Relaxed structures: Cs2SnSb2

In Cs2SnSb2, a fraction x of the Sn atoms was replaced by Pb. Every composition used one cell of 10 atoms with 2 of these sites, and the atoms and the lattice relaxed.

Cs2SnSb2 (Ibam), relaxed in PBEsol (our DFT code):
{"group": "Ibam", "cell": {"a": 8.004, "b": 15.407, "c": 7.429}, "sites": [["Cs", "8j", 0.1722, 0.3593, 0.5], ["Sb", "8j", 0.1767, 0.1049, 0.5], ["Sn", "4a", 0, 0, 0.25]]}

Cs2SnSb2 (Ibam), relaxed in r2SCAN (our DFT code):
{"group": "Ibam", "cell": {"a": 8.155, "b": 15.68, "c": 7.523}, "sites": [["Cs", "8j", 0.1709, 0.3582, 0.5], ["Sb", "8j", 0.1745, 0.1023, 0.5], ["Sn", "4a", 0, 0, 0.25]]}

Cs2SnSb2 (Ibam), relaxed in rev-vdW-DF2 (VASP):
{"group": "Ibam", "cell": {"a": 8.058, "b": 15.505, "c": 7.491}, "sites": [["Cs", "8j", 0.1696, 0.3591, 0.5], ["Sb", "8j", 0.1774, 0.1059, 0.5], ["Sn", "4a", 0, 0, 0.25]]}

Cs2SnSb2 (Ibam), relaxed in mBEEF (VASP):
{"group": "Ibam", "cell": {"a": 8.235, "b": 15.749, "c": 7.566}, "sites": [["Cs", "8j", 0.1701, 0.3583, 0.5], ["Sb", "8j", 0.1711, 0.1013, 0.5], ["Sn", "4a", 0, 0, 0.25]]}

Cs2SnSb2 (Ibam), relaxed in LDA (CP2K):
{"group": "Ibam", "cell": {"a": 7.89, "b": 15.188, "c": 7.359}, "sites": [["Cs", "8j", 0.1686, 0.3593, 0.5], ["Sb", "8j", 0.1748, 0.1061, 0.5], ["Sn", "4a", 0, 0, 0.25]]}

Cs4SnPbSb4 (I222), relaxed in PBEsol (our DFT code):
{"group": "I222", "cell": {"a": 7.513, "b": 8.022, "c": 15.44}, "sites": [["Cs", "8k", 0.2488, 0.1724, 0.3598], ["Pb", "2b", 0, 0.5, 0.5], ["Sb", "8k", 0.2422, 0.1787, 0.1067], ["Sn", "2a", 0, 0, 0]]}

Cs4SnPbSb4 (I222), relaxed in r2SCAN (our DFT code):
{"group": "I222", "cell": {"a": 7.612, "b": 8.173, "c": 15.716}, "sites": [["Cs", "8k", 0.2478, 0.1716, 0.3588], ["Pb", "2b", 0, 0.5, 0.5], ["Sb", "8k", 0.2421, 0.1767, 0.1041], ["Sn", "2a", 0, 0, 0]]}

Cs4SnPbSb4 (I222), relaxed in rev-vdW-DF2 (VASP):
{"group": "I222", "cell": {"a": 7.569, "b": 8.08, "c": 15.545}, "sites": [["Cs", "8k", 0.2474, 0.1701, 0.3597], ["Pb", "2b", 0, 0.5, 0.5], ["Sb", "8k", 0.2416, 0.1797, 0.1079], ["Sn", "2a", 0, 0, 0]]}

Cs4SnPbSb4 (I222), relaxed in mBEEF (VASP):
{"group": "I222", "cell": {"a": 7.656, "b": 8.255, "c": 15.803}, "sites": [["Cs", "8k", 0.2485, 0.1709, 0.3587], ["Pb", "2b", 0, 0.5, 0.5], ["Sb", "8k", 0.2432, 0.1732, 0.1024], ["Sn", "2a", 0, 0, 0]]}

Cs4SnPbSb4 (I222), relaxed in LDA (CP2K):
{"group": "I222", "cell": {"a": 7.421, "b": 7.903, "c": 15.211}, "sites": [["Cs", "8k", 0.2483, 0.1689, 0.3599], ["Pb", "2b", 0, 0.5, 0.5], ["Sb", "8k", 0.2438, 0.1762, 0.1077], ["Sn", "2a", 0, 0, 0]]}

Cs2PbSb2 (Ibam), relaxed in PBEsol (our DFT code):
{"group": "Ibam", "cell": {"a": 8.046, "b": 15.471, "c": 7.585}, "sites": [["Cs", "8j", 0.1733, 0.3602, 0.5], ["Pb", "4a", 0, 0, 0.25], ["Sb", "8j", 0.1819, 0.1082, 0.5]]}

Cs2PbSb2 (Ibam), relaxed in LDA (CP2K):
{"group": "Ibam", "cell": {"a": 7.921, "b": 15.236, "c": 7.474}, "sites": [["Cs", "8j", 0.1699, 0.3604, 0.5], ["Pb", "4a", 0, 0, 0.25], ["Sb", "8j", 0.1785, 0.1091, 0.5]]}
